Relaxed structures: AgMg(110) on YF3(010) (β-YF3 structure)

The metal film is strained to fit the substrate, and the learned potential PET-MAD placed it. DFT then relaxed the substrate's upper half and the film's two nearest planes, with the rest of the film rigid.

The strained film alone (24 Ag and 24 Mg atoms), relaxed in r2SCAN+rVV10:
48
Lattice="4.3468 6.3644 0 -8.6937 6.3644 0 0 0 33.6424" pbc="T T F"
Mg 1.837 4.769 20.638
Mg -2.485 7.973 20.589
Mg 0.418 9.058 20.621
Mg -3.949 12.199 20.596
Mg -1.038 3.73 20.725
Mg -5.392 6.896 20.72
Ag 1.11 2.109 21.114
Ag -3.19 5.338 21.116
Ag -0.307 6.398 21.106
Ag 2.587 7.434 21.117
Ag -4.671 9.551 21.108
Ag -1.789 10.613 21.102
Ag 3.309 5.314 23.144
Ag -1.047 8.494 23.118
Ag -2.499 3.185 23.181
Ag 0.409 4.26 23.177
Ag -6.847 6.367 23.177
Ag -3.935 7.436 23.177
Mg -0.319 1.602 23.45
Mg -4.666 4.779 23.433
Mg -1.763 5.843 23.446
Mg 1.131 6.903 23.446
Mg -6.118 9.025 23.44
Mg -3.217 10.083 23.442
Ag 1.133 2.123 25.771
Mg -1.041 3.715 25.771
Mg 1.857 4.775 25.771
Ag -3.214 5.306 25.771
Ag -0.316 6.366 25.771
Mg -5.387 6.897 25.771
Ag 2.582 7.427 25.771
Mg -2.489 7.958 25.771
Mg 0.408 9.018 25.771
Ag -4.663 9.549 25.771
Ag -1.765 10.609 25.771
Mg -3.938 12.2 25.771
Mg -0.316 1.593 28.096
Ag -2.49 3.184 28.096
Ag 0.408 4.245 28.096
Mg -4.663 4.775 28.096
Ag 3.306 5.306 28.096
Mg -1.765 5.836 28.096
Ag -6.836 6.366 28.096
Mg 1.133 6.897 28.096
Ag -3.939 7.427 28.096
Ag -1.041 8.488 28.096
Mg -6.112 9.018 28.096
Mg -3.214 10.079 28.096

The substrate's slab alone (72 F and 24 Y atoms), relaxed in r2SCAN+rVV10:
96
Lattice="4.3468 6.3644 0 -8.6937 6.3644 0 0 0 33.6424" pbc="T T F"
F -0.607 1.011 5.5
F -1.57 4.194 5.5
F 2.777 4.194 5.5
F -4.954 7.376 5.5
F -0.607 7.376 5.5
F -1.57 10.558 5.5
F -3.895 3.318 6.714
F 0.452 3.318 6.714
F -6.976 6.5 6.714
F -2.629 6.5 6.714
F 1.718 6.5 6.714
F -3.895 9.683 6.714
Y -1.827 2.38 6.757
Y -4.697 5.563 6.757
Y -0.35 5.563 6.757
Y -6.174 8.745 6.757
Y -1.827 8.745 6.757
Y -4.697 11.927 6.757
F -0.559 1.054 8.074
F -1.617 4.236 8.074
F 2.73 4.236 8.074
F -4.906 7.418 8.074
F -0.559 7.418 8.074
F -1.617 10.6 8.074
F -2.703 2.139 8.891
F -3.82 5.321 8.892
F 0.527 5.321 8.892
F -7.05 8.503 8.891
F -2.703 8.503 8.891
F -3.82 11.685 8.892
Y 0.281 0.831 10.19
F -0.378 3.042 10.198
Y -2.457 4.013 10.191
Y 1.89 4.013 10.191
F -6.144 6.225 10.197
F -1.797 6.225 10.197
F 2.55 6.225 10.197
Y -4.066 7.196 10.19
Y 0.281 7.196 10.19
F -4.725 9.407 10.198
F -0.378 9.407 10.198
Y -2.457 10.378 10.191
F -2.687 2.126 11.468
F -3.833 5.308 11.468
F 0.514 5.308 11.468
F -7.034 8.49 11.468
F -2.687 8.49 11.468
F -3.833 11.672 11.468
F -0.514 1.056 12.332
F -1.66 4.239 12.332
F 2.687 4.238 12.332
F -4.861 7.421 12.332
F -0.514 7.421 12.332
F -1.66 10.603 12.332
Y -1.892 2.349 13.607
F -3.97 3.32 13.6
F 0.376 3.32 13.6
Y -4.63 5.531 13.607
Y -0.283 5.531 13.607
F -6.898 6.502 13.6
F -2.551 6.502 13.6
F 1.796 6.502 13.6
Y -6.239 8.713 13.607
Y -1.892 8.713 13.607
F -3.971 9.684 13.6
Y -4.63 11.895 13.607
F -0.529 1.04 14.906
F -1.647 4.222 14.906
F 2.7 4.222 14.906
F -4.876 7.404 14.906
F -0.53 7.404 14.906
F -1.647 10.586 14.906
F -2.733 2.123 15.72
F -3.791 5.306 15.72
F 0.556 5.306 15.72
F -7.08 8.488 15.72
F -2.733 8.488 15.72
F -3.791 11.67 15.72
Y 0.347 0.795 17.037
Y -2.524 3.978 17.036
Y 1.823 3.978 17.036
Y -4 7.16 17.037
Y 0.347 7.16 17.037
Y -2.524 10.342 17.036
F -0.456 3.04 17.08
F -6.068 6.222 17.08
F -1.721 6.222 17.08
F 2.625 6.222 17.08
F -4.803 9.405 17.08
F -0.456 9.405 17.08
F -2.781 2.165 18.293
F -3.743 5.347 18.293
F 0.603 5.347 18.293
F -7.128 8.529 18.293
F -2.781 8.529 18.293
F -3.743 11.711 18.293

The strained film alone (24 Ag and 24 Mg atoms), relaxed in r2SCAN+rVV10:
48
Lattice="4.3468 6.3644 0 -8.6937 6.3644 0 0 0 33.6424" pbc="T T F"
Mg -3.586 3.042 20.124
Mg -0.688 4.103 20.124
Mg 2.209 5.164 20.124
Mg -7.933 6.225 20.124
Mg -5.035 7.285 20.124
Mg -2.137 8.346 20.124
Ag -1.412 1.452 20.537
Ag 1.486 2.513 20.537
Ag -5.758 4.634 20.537
Ag -2.861 5.695 20.537
Ag 0.037 6.756 20.537
Ag -4.309 9.938 20.537
Ag -2.142 3.575 22.64
Ag 0.755 4.636 22.64
Ag 3.653 5.697 22.64
Ag -6.489 6.757 22.64
Ag -3.591 7.818 22.64
Ag -0.694 8.879 22.64
Mg 0.032 1.984 22.874
Mg -4.315 5.167 22.874
Mg -1.417 6.227 22.874
Mg 1.481 7.288 22.874
Mg -5.763 9.409 22.874
Mg -2.866 10.47 22.874
Ag -1.419 1.455 25.214
Ag 1.479 2.516 25.214
Mg -3.593 3.047 25.213
Mg -0.695 4.107 25.213
Ag -5.766 4.638 25.214
Mg 2.203 5.168 25.213
Ag -2.868 5.698 25.214
Mg -7.94 6.229 25.213
Ag 0.03 6.759 25.214
Mg -5.042 7.289 25.213
Mg -2.144 8.35 25.213
Ag -4.317 9.941 25.214
Mg 0.03 1.986 27.538
Ag -2.144 3.577 27.538
Ag 0.754 4.638 27.538
Mg -4.317 5.168 27.538
Ag 3.652 5.698 27.538
Mg -1.419 6.229 27.538
Ag -6.491 6.759 27.538
Mg 1.479 7.29 27.538
Ag -3.593 7.82 27.538
Ag -0.695 8.881 27.538
Mg -5.766 9.411 27.538
Mg -2.868 10.472 27.538
